Relaxed structures from a DFT study of Ga on Al's site at the threading screw (c-type) dislocation in AlN (P63mc)

They can include metastable forms and reference structures, such as a clean host or a free molecule. Learned potentials proposed many of the starting structures, and made any amorphous part.

The defect in the dipole's cell (Al335GaN336), relaxed in r2SCAN:
672
Lattice="17.0646 -18.8737 2.4891 20.2065 18.8737 -2.4891 0 0 9.9566" pbc="T T T"
N 26.643 11.684 -1.417
N 17.379 11.67 -1.331
N 15.845 14.323 -1.319
N 20.459 11.692 -1.206
N 23.552 11.694 -1.236
N 18.91 14.404 -1.103
N 22.006 14.403 -1.051
Al 14.231 9.886 -1.022
Al 26.67 9.882 -0.872
Al 15.802 7.221 -0.823
Al 17.353 9.881 -0.765
Al 15.798 12.536 -0.825
N 20.449 17.109 -0.799
Al 25.117 7.191 -0.744
Al 20.454 9.887 -0.654
Al 23.561 9.888 -0.69
Al 25.118 12.579 -0.675
Al 17.35 4.503 -0.555
Al 18.902 7.189 -0.646
Al 22.01 7.189 -0.619
Al 18.899 12.583 -0.625
Al 22.007 12.584 -0.575
Al 20.456 4.496 -0.463
Al 23.574 4.493 -0.517
Al 17.338 15.271 -0.52
Al 20.451 15.277 -0.392
Al 18.907 1.809 -0.228
Al 22.021 1.806 -0.218
N 4.913 4.505 -0.11
N 31.185 1.859 -0.011
Al 23.529 -0.883 0.119
Al 1.797 0.885 0.086
Al 4.895 0.884 0.088
Al 35.953 0.883 0.131
N 7.979 4.614 0.095
Al 14.122 -0.92 0.2
Al 7.939 0.928 0.249
N 9.334 2.074 0.172
N 32.83 4.518 0.21
Al 26.572 -0.927 0.306
Al 32.758 0.924 0.256
N 9.599 7.206 0.402
Al 15.77 -3.577 0.495
Al 25.081 -3.595 0.532
Al 6.453 3.596 0.479
N 11.157 9.891 0.545
N 11.068 -4.499 0.601
N 11.159 4.503 0.588
N 29.788 -4.503 0.672
Al 29.694 -1.5 0.737
Al 11.064 1.5 0.672
N 29.709 4.503 0.684
Al 12.668 -3.526 0.825
Al 7.979 6.349 0.807
N 12.71 7.203 0.76
Al 26.602 -6.346 0.896
Al 31.31 3.528 0.898
Al 9.447 3.771 0.881
N 28.188 7.193 0.882
N 14.259 9.899 0.879
Al 28.075 -3.771 0.954
N 12.874 1.961 1.039
N 26.633 9.878 1.027
N 7.978 -4.484 1.056
N 31.505 -1.96 1.103
N 26.621 4.487 1.128
N 14.283 4.553 1.098
N 15.818 7.21 1.078
N 17.362 9.899 1.134
N 15.806 12.601 1.07
Al 11.132 -6.282 1.179
N 9.561 -1.736 1.222
Al 11.118 6.303 1.167
N 25.083 7.188 1.152
N 20.451 9.895 1.247
N 23.542 9.896 1.21
N 25.09 12.597 1.227
Al 9.573 -8.988 1.32
Al 29.741 -6.299 1.271
N 4.9 -4.475 1.345
N 28.198 1.737 1.288
N 17.348 4.473 1.345
Al 29.78 6.282 1.282
N 18.903 7.182 1.254
N 21.996 7.184 1.282
Al 12.673 8.997 1.319
N 18.905 12.607 1.274
N 21.997 12.603 1.325
N 20.445 4.473 1.438
N 23.544 4.476 1.386
N 17.348 15.313 1.372
Al 9.565 -3.617 1.511
N 6.427 -1.774 1.527
Al 28.222 8.983 1.468
Al 14.221 11.688 1.474
N 20.447 15.304 1.506
Al 8.016 -6.299 1.552
Al 31.332 -3.677 1.632
N 34.402 -1.745 1.628
N 15.771 1.748 1.581
N 25.068 1.775 1.574
Al 28.208 3.618 1.584
Al 12.705 3.681 1.559
Al 14.237 6.344 1.576
Al 26.662 6.298 1.64
Al 15.787 9.006 1.621
N 3.347 -1.769 1.667
N 18.883 1.768 1.673
N 21.988 1.77 1.684
Al 25.105 8.984 1.719
Al 17.339 11.689 1.747
Al 26.652 11.653 1.666
Al 15.763 14.39 1.734
Al 17.336 6.296 1.814
Al 18.894 8.988 1.8
Al 22.001 8.989 1.835
Al 23.554 11.684 1.842
Al 6.467 -3.609 1.915
Al 15.774 3.607 1.916
Al 20.446 6.292 1.914
Al 23.554 6.294 1.864
Al 20.445 11.687 1.87
N 17.306 -0.929 1.994
N 20.428 -0.923 1.986
N 23.533 -0.93 2.025
N 1.792 0.926 1.987
N 4.898 0.931 1.994
N 35.942 0.933 2.026
Al 25.109 3.61 1.968
Al 18.881 14.385 1.973
Al 21.998 14.379 2.026
Al 3.356 -3.6 2.074
N 14.097 -0.974 2.12
N 7.944 0.941 2.114
Al 18.886 3.6 2.077
Al 21.997 3.6 2.093
Al 7.88 -0.886 2.223
N 26.576 -0.938 2.17
Al 32.77 -0.944 2.245
Al 10.669 -0.716 2.203
Al 14.138 0.947 2.188
N 32.735 0.978 2.176
N 18.865 -14.376 2.329
N 18.874 -3.609 2.263
N 21.99 -3.61 2.283
Al 4.89 -0.91 2.334
Al 29.309 0.717 2.268
Al 17.319 0.911 2.338
Al 26.521 0.889 2.277
Al 20.434 17.07 2.271
N 15.741 -14.374 2.42
N 20.435 -6.291 2.44
N 15.753 -3.615 2.391
N 25.1 -3.62 2.437
Al 1.796 -0.908 2.373
Al 35.952 -0.907 2.371
Al 20.433 0.91 2.373
Al 23.529 0.911 2.365
N 10.973 1 2.434
N 6.473 3.62 2.385
N 17.313 -11.691 2.512
N 20.426 -11.684 2.482
N 18.874 -8.989 2.522
N 17.316 -6.294 2.491
N 23.547 -6.302 2.541
N 29.604 -1.001 2.499
N 23.522 -11.647 2.605
N 15.763 -8.996 2.63
N 21.985 -8.976 2.552
N 14.2 -11.671 2.692
N 25.102 -8.996 2.737
N 14.208 -6.336 2.692
N 12.638 -3.679 2.73
Al 15.743 -1.765 2.73
Al 18.872 -1.779 2.668
Al 21.981 -1.78 2.688
Al 3.348 1.782 2.672
N 9.553 3.697 2.74
N 8.026 6.326 2.707
N 26.648 -6.325 2.795
N 28.178 -3.697 2.813
Al 25.064 -1.784 2.819
Al 6.433 1.785 2.773
Al 34.382 1.768 2.778
N 31.282 3.683 2.803
Al 17.313 -15.295 2.872
Al 20.419 -15.295 2.853
N 12.64 -8.988 2.886
Al 20.432 -4.475 2.917
Al 14.206 -15.294 3.038
Al 18.874 -12.598 3.032
N 11.075 -11.674 2.995
Al 17.329 -4.475 2.969
Al 23.532 -4.483 3.006
Al 9.491 1.852 3.045
Al 4.907 4.482 2.966
Al 15.771 -12.596 3.133
Al 21.97 -12.589 3.079
Al 17.328 -9.9 3.135
Al 20.431 -9.89 3.098
Al 18.882 -7.178 3.062
Al 21.977 -7.176 3.102
N 11.083 -6.299 3.081
Al 28.122 -1.851 3.109
N 11.16 6.279 3.068
Al 23.516 -9.87 3.225
N 9.533 -8.986 3.218
Al 15.791 -7.202 3.195
N 29.779 -6.278 3.171
Al 14.243 -4.535 3.177
Al 7.976 4.523 3.226
Al 32.887 4.537 3.249
N 29.734 6.303 3.184
N 12.712 8.974 3.219
Al 14.228 -9.887 3.325
Al 25.071 -7.198 3.283
Al 26.602 -4.521 3.298
Al 12.726 -1.955 3.316
Al 12.67 -12.58 3.377
N 9.422 -3.723 3.381
Al 31.367 1.959 3.383
N 28.19 8.993 3.368
N 14.265 11.677 3.372
Al 26.635 -9.877 3.476
Al 12.679 -7.199 3.478
N 7.955 -6.328 3.452
N 31.297 -3.523 3.53
N 12.672 3.525 3.456
N 28.07 3.726 3.454
N 14.252 6.274 3.47
N 26.608 6.333 3.542
Al 9.567 7.194 3.473
N 15.81 8.978 3.519
Al 11.121 -9.893 3.623
Al 28.186 -7.187 3.586
N 25.08 8.997 3.619
Al 11.126 9.89 3.625
N 17.367 11.682 3.642
N 26.634 11.672 3.567
N 15.833 14.387 3.617
Al 11.101 -4.51 3.667
Al 11.075 4.498 3.686
N 17.35 6.269 3.713
N 18.907 8.976 3.699
N 21.997 8.985 3.736
N 23.548 11.7 3.743
Al 9.566 -7.206 3.837
Al 29.701 -4.494 3.768
N 6.426 -3.575 3.825
N 10.962 -1.373 3.799
N 15.789 3.564 3.807
Al 29.745 4.512 3.75
N 20.446 6.274 3.814
N 23.536 6.279 3.766
Al 12.664 7.191 3.85
N 20.456 11.692 3.771
N 29.605 1.372 3.865
N 25.074 3.578 3.878
N 18.909 14.399 3.876
N 22.008 14.405 3.927
N 3.337 -3.571 3.974
N 18.889 3.573 3.975
N 21.985 3.573 3.993
Al 28.216 7.205 3.952
Al 14.228 9.885 3.958
N 7.901 -0.868 4.07
N 14.13 0.868 4.103
N 26.545 0.869 4.126
Al 26.661 9.879 4.11
Al 15.79 12.575 4.13
Al 7.966 -4.593 4.172
Al 9.285 -2.054 4.206
N 4.876 -0.877 4.234
N 32.757 -0.863 4.16
N 17.313 0.878 4.231
Al 14.2 4.489 4.151
Al 26.61 4.593 4.244
Al 15.778 7.192 4.154
Al 25.091 7.22 4.237
Al 17.341 9.883 4.208
N 20.466 17.107 4.173
Al 31.094 -1.763 4.327
N 1.787 -0.878 4.272
N 35.941 -0.873 4.264
N 20.43 0.881 4.271
N 23.52 0.878 4.265
Al 12.467 1.768 4.261
Al 27.927 2.054 4.269
Al 18.887 7.188 4.33
Al 20.447 9.887 4.324
Al 23.552 9.898 4.289
Al 25.116 12.583 4.303
Al 4.898 -4.502 4.424
Al 17.317 4.494 4.421
Al 21.995 7.194 4.36
Al 18.896 12.58 4.353
Al 22.005 12.587 4.404
Al 20.436 4.497 4.514
Al 23.541 4.503 4.465
Al 17.345 15.266 4.457
N 15.809 -1.82 4.625
N 18.9 -1.807 4.567
N 22.016 -1.807 4.589
Al 34.343 -1.799 4.649
N 3.376 1.809 4.573
Al 15.712 1.804 4.601
Al 20.456 15.276 4.583
Al 6.428 -1.808 4.663
N 25.153 -1.81 4.721
N 6.515 1.808 4.674
Al 18.867 1.807 4.743
Al 25.069 1.809 4.71
N 34.443 1.827 4.673
N 17.309 -15.26 4.772
N 20.424 -15.262 4.754
N 20.451 -4.489 4.818
Al 3.341 -1.807 4.75
Al 21.981 1.808 4.767
N 14.188 -15.256 4.934
N 18.876 -12.578 4.933
N 17.333 -4.497 4.868
N 23.572 -4.499 4.91
N 9.696 1.856 4.902
N 4.937 4.497 4.869
N 15.756 -12.579 5.033
N 21.99 -12.576 4.98
N 17.289 -9.917 5.028
N 20.477 -9.905 4.993
N 22 -7.185 5.004
N 18.887 -7.148 4.956
N 28.334 -1.858 4.967
N 23.552 -9.875 5.124
N 15.79 -7.224 5.095
N 14.268 -4.611 5.073
N 12.914 -2.07 5.149
Al 17.353 -0.88 5.066
Al 20.451 -0.882 5.064
Al 23.567 -0.88 5.11
Al 1.816 0.885 5.064
Al 4.931 0.881 5.077
Al 35.99 0.886 5.098
N 8.057 4.514 5.117
N 32.908 4.62 5.145
Al 17.305 -17.091 5.175
N 14.203 -9.875 5.224
N 25.114 -7.202 5.181
N 26.69 -4.518 5.189
Al 14.309 -0.924 5.226
Al 26.761 -0.923 5.235
Al 8.126 0.922 5.178
N 31.553 2.079 5.216
N 12.648 -12.536 5.268
Al 18.894 -3.575 5.341
Al 32.947 0.93 5.285
Al 18.871 -14.396 5.407
N 26.672 -9.888 5.375
N 12.649 -7.202 5.38
Al 22.002 -3.575 5.361
N 9.612 7.194 5.371
Al 15.766 -14.398 5.499
N 11.088 -9.885 5.524
N 28.238 -7.201 5.485
Al 20.444 -6.266 5.522
Al 15.793 -3.59 5.457
Al 25.107 -3.579 5.528
Al 6.477 3.579 5.474
N 11.159 9.882 5.525
Al 17.326 -11.706 5.592
Al 20.431 -11.697 5.563
Ga 18.885 -8.984 5.605
Al 21.988 -8.975 5.637
Al 17.338 -6.275 5.569
Al 23.543 -6.277 5.622
N 11.089 -4.499 5.566
N 11.18 4.499 5.579
Al 23.516 -11.671 5.692
Al 15.787 -9.001 5.713
N 9.537 -7.197 5.738
N 29.81 -4.503 5.663
Al 11.184 -1.497 5.65
Al 29.825 1.502 5.716
N 29.73 4.507 5.65
N 12.707 7.189 5.747
Al 14.232 -11.673 5.763
Al 25.086 -8.987 5.816
Al 14.268 -6.345 5.784
Al 9.58 3.527 5.803
Al 8.019 6.293 5.778
Al 26.643 -6.293 5.867
Al 12.8 -3.768 5.859
Al 28.209 -3.527 5.877
Al 31.444 3.774 5.933
N 28.187 7.21 5.853
N 14.262 9.88 5.857
Al 12.675 -8.992 5.964
N 9.374 -1.957 6.018
N 14.27 4.485 6.034
N 26.643 9.902 6.009
N 15.846 12.542 6.03
Al 11.123 -11.678 6.081
Al 11.129 -6.299 6.145
N 7.965 -4.549 6.076
N 28.014 1.962 6.082
N 26.61 4.556 6.148
N 15.812 7.186 6.05
N 25.079 7.212 6.137
N 17.37 9.874 6.107
N 12.687 1.738 6.2
Al 11.116 6.283 6.157
Al 29.778 6.304 6.25
N 18.906 7.176 6.231
N 20.455 9.891 6.226
N 23.544 9.905 6.19
N 25.103 12.609 6.203
Al 9.572 -8.989 6.295
Al 29.739 -6.283 6.262
N 4.899 -4.468 6.324
N 31.321 -1.735 6.267
N 17.348 4.475 6.324
N 21.998 7.184 6.261
Al 12.676 8.985 6.297
N 18.917 12.595 6.255
N 22.006 12.604 6.304
N 20.45 4.471 6.416
N 23.546 4.473 6.365
Al 28.228 8.998 6.446
Al 14.238 11.668 6.441
N 17.38 15.298 6.367
Al 9.543 -3.677 6.537
N 15.821 1.775 6.505
Al 12.683 3.618 6.489
Al 14.232 6.299 6.53
N 20.469 15.304 6.482
Al 8.01 -6.338 6.554
Al 31.311 -3.617 6.563
N 34.451 -1.773 6.553
N 6.476 -1.745 6.559
N 25.117 1.748 6.606
N 18.901 1.77 6.645
Al 28.187 3.68 6.61
Al 26.658 6.343 6.642
Al 15.789 8.986 6.594
Al 26.676 11.688 6.644
N 3.365 -1.765 6.651
N 22.007 1.767 6.668
Al 25.109 9.005 6.702
Al 17.362 11.653 6.724
Al 15.844 14.281 6.733
Al 17.338 6.294 6.792
Al 23.558 6.295 6.842
Al 18.902 8.978 6.778
Al 22.007 8.989 6.814
Al 20.458 11.682 6.849
Al 23.565 11.692 6.82
Al 6.473 -3.603 6.894
Al 15.781 3.61 6.893
Al 25.117 3.605 6.948
Al 20.45 6.289 6.893
N 17.351 -0.929 6.972
N 20.456 -0.924 6.965
N 23.578 -0.931 7.005
N 1.819 0.926 6.965
N 4.942 0.932 6.972
N 35.986 0.933 7.003
Al 18.912 14.373 6.954
Al 22.017 14.38 7.004
N 17.326 -17.06 7.074
Al 3.361 -3.597 7.056
N 14.304 -0.939 7.091
N 32.943 0.941 7.148
N 8.15 0.978 7.099
Al 18.893 3.601 7.052
Al 22.005 3.598 7.075
N 18.891 -3.61 7.242
N 26.784 -0.976 7.155
Al 8.109 -0.944 7.167
Al 30.211 -0.715 7.247
Al 11.578 0.719 7.181
Al 14.367 0.887 7.202
Al 26.749 0.946 7.223
N 18.88 -14.376 7.308
N 22.005 -3.612 7.261
Al 4.929 -0.908 7.317
Al 32.998 -0.887 7.256
Al 35.99 -0.908 7.344
Al 17.358 0.912 7.313
Al 23.568 0.909 7.349
Al 20.473 17.068 7.256
N 15.766 -14.365 7.399
N 20.439 -6.296 7.422
N 15.777 -3.618 7.363
N 25.123 -3.619 7.423
N 11.276 -0.997 7.412
Al 1.814 -0.907 7.351
Al 20.453 0.91 7.351
N 6.493 3.617 7.37
N 17.325 -11.682 7.492
N 20.438 -11.683 7.464
N 21.993 -8.987 7.536
N 17.33 -6.299 7.47
N 23.555 -6.301 7.522
N 29.915 1.002 7.477
N 23.548 -11.678 7.588
N 15.776 -8.989 7.613
N 18.881 -8.99 7.557
Al 3.375 1.782 7.647
N 14.224 -11.64 7.663
N 25.108 -9.003 7.713
N 14.225 -6.322 7.685
N 12.696 -3.694 7.718
Al 18.9 -1.78 7.65
Al 22.008 -1.781 7.664
Al 6.504 1.768 7.709
N 9.609 3.68 7.709
N 8.037 6.336 7.67
Al 20.434 -15.296 7.831
N 26.663 -6.339 7.758
N 28.237 -3.683 7.782
Al 15.816 -1.783 7.751
Al 25.137 -1.768 7.756
Al 34.455 1.787 7.798
N 31.34 3.7 7.791
Al 17.33 -15.293 7.851
N 12.645 -8.977 7.864
Al 17.344 -4.481 7.944
Al 20.443 -4.477 7.896
Al 4.917 4.477 7.948
Al 14.23 -15.276 8
Al 18.883 -12.596 8.01
N 11.088 -11.66 7.983
N 11.089 -6.274 8.046
Al 23.546 -4.479 7.988
Al 12.757 -1.849 8.023
Al 15.782 -12.586 8.107
Al 21.983 -12.598 8.061
Al 17.332 -9.898 8.136
Al 20.441 -9.895 8.1
Al 18.889 -7.177 8.063
Al 21.985 -7.181 8.079
Al 31.397 1.854 8.088
N 11.163 6.299 8.059
N 29.739 6.282 8.15
Al 23.529 -9.89 8.2
N 9.538 -8.966 8.197
Al 15.802 -7.196 8.181
N 29.784 -6.303 8.163
Al 14.273 -4.52 8.204
Al 26.631 -4.537 8.227
Al 8.004 4.536 8.156
N 12.713 8.984 8.196
Al 14.239 -9.868 8.305
Al 25.08 -7.204 8.253
Al 9.52 1.958 8.295
Al 32.917 4.524 8.276
N 28.195 8.981 8.346
N 14.269 11.672 8.342
Al 12.71 -12.524 8.364
N 7.996 -6.269 8.449
N 31.449 -3.725 8.432
N 9.575 -3.521 8.435
Al 28.153 -1.958 8.361
N 12.825 3.724 8.359
N 14.292 6.328 8.431
Al 26.637 -9.891 8.452
Al 12.683 -7.187 8.451
N 28.222 3.526 8.508
N 26.649 6.277 8.537
Al 9.567 7.196 8.456
N 15.822 8.994 8.495
Al 11.124 -9.876 8.604
Al 28.189 -7.198 8.57
Al 11.147 4.511 8.645
N 25.095 8.982 8.6
Al 11.123 9.884 8.603
Al 11.173 -4.494 8.664
Al 29.774 -4.512 8.728
Al 29.818 4.497 8.747
N 17.364 6.278 8.695
N 23.551 6.27 8.741
N 18.916 8.974 8.679
N 22.005 8.981 8.714
Al 9.584 -7.185 8.828
N 6.458 -3.56 8.785
N 29.914 -1.371 8.842
N 11.285 1.375 8.778
N 15.822 3.577 8.803
N 25.107 3.564 8.839
N 20.458 6.272 8.793
Al 12.681 7.205 8.816
Al 28.233 7.19 8.941
N 3.359 -3.57 8.954
N 14.347 0.87 9.049
N 18.912 3.573 8.952
N 22.008 3.572 8.973
Al 8.047 -4.485 9.13
N 8.117 -0.864 9.082
N 32.974 -0.868 9.104
N 26.761 0.866 9.138
Al 31.592 -2.053 9.248
Al 9.781 -1.765 9.241
N 4.934 -0.875 9.21
N 35.999 -0.875 9.244
N 17.371 0.879 9.212
N 20.462 0.881 9.25
N 23.578 0.876 9.242
Al 12.962 2.055 9.184
Al 26.692 4.488 9.201
Al 14.282 4.594 9.15
N 1.818 -0.878 9.25
Al 28.425 1.766 9.304
Al 4.93 -4.49 9.399
N 3.349 1.811 9.546
Al 6.535 -1.8 9.579
N 18.872 -1.807 9.551
N 21.987 -1.81 9.563
N 6.438 1.825 9.605
Al 15.819 1.81 9.642
Al 25.176 1.802 9.627
N 20.437 -15.262 9.731
Al 3.381 -1.804 9.721
N 15.733 -1.806 9.653
N 25.076 -1.825 9.651
Al 34.45 -1.807 9.688
N 34.366 1.811 9.7
N 17.323 -15.259 9.752
N 17.31 -4.494 9.846
N 20.433 -4.494 9.796
N 14.211 -15.251 9.905
N 18.878 -12.576 9.91
N 23.546 -4.508 9.888
N 12.552 -1.855 9.88
N 15.763 -12.568 10.008
N 21.99 -12.578 9.96
N 17.319 -9.887 10.033
N 20.436 -9.886 9.997
N 18.875 -7.184 9.962
N 21.988 -7.189 9.978
Al 20.432 -0.883 10.042
N 23.539 -9.883 10.097
N 15.764 -7.194 10.077
N 26.61 -4.617 10.123
N 14.19 -4.513 10.095
Al 17.316 -0.879 10.055
Al 17.332 -17.09 10.156
N 14.206 -9.87 10.203
N 25.088 -7.231 10.152
N 27.966 -2.076 10.194
N 12.664 -12.544 10.263
N 12.636 -7.193 10.349
Al 18.878 -3.575 10.32
Al 21.983 -3.578 10.339
Al 18.88 -14.394 10.385
N 26.667 -9.89 10.354
Al 15.779 -14.388 10.474
Al 20.429 -11.692 10.541
N 11.089 -9.884 10.502
N 28.224 -7.208 10.472
Al 20.432 -6.272 10.499
Al 17.331 -11.693 10.57
Al 18.881 -8.982 10.576
Al 21.978 -8.976 10.611
Al 17.328 -6.273 10.551
Al 23.529 -6.286 10.596
Al 23.518 -11.675 10.662
Al 15.783 -8.982 10.692
N 9.541 -7.191 10.725
Al 14.241 -11.669 10.751
Al 25.072 -9.002 10.793
Al 14.228 -6.292 10.757
Al 12.675 -8.983 10.942
Al 11.125 -11.681 11.053
N 17.298 -17.063 12.057
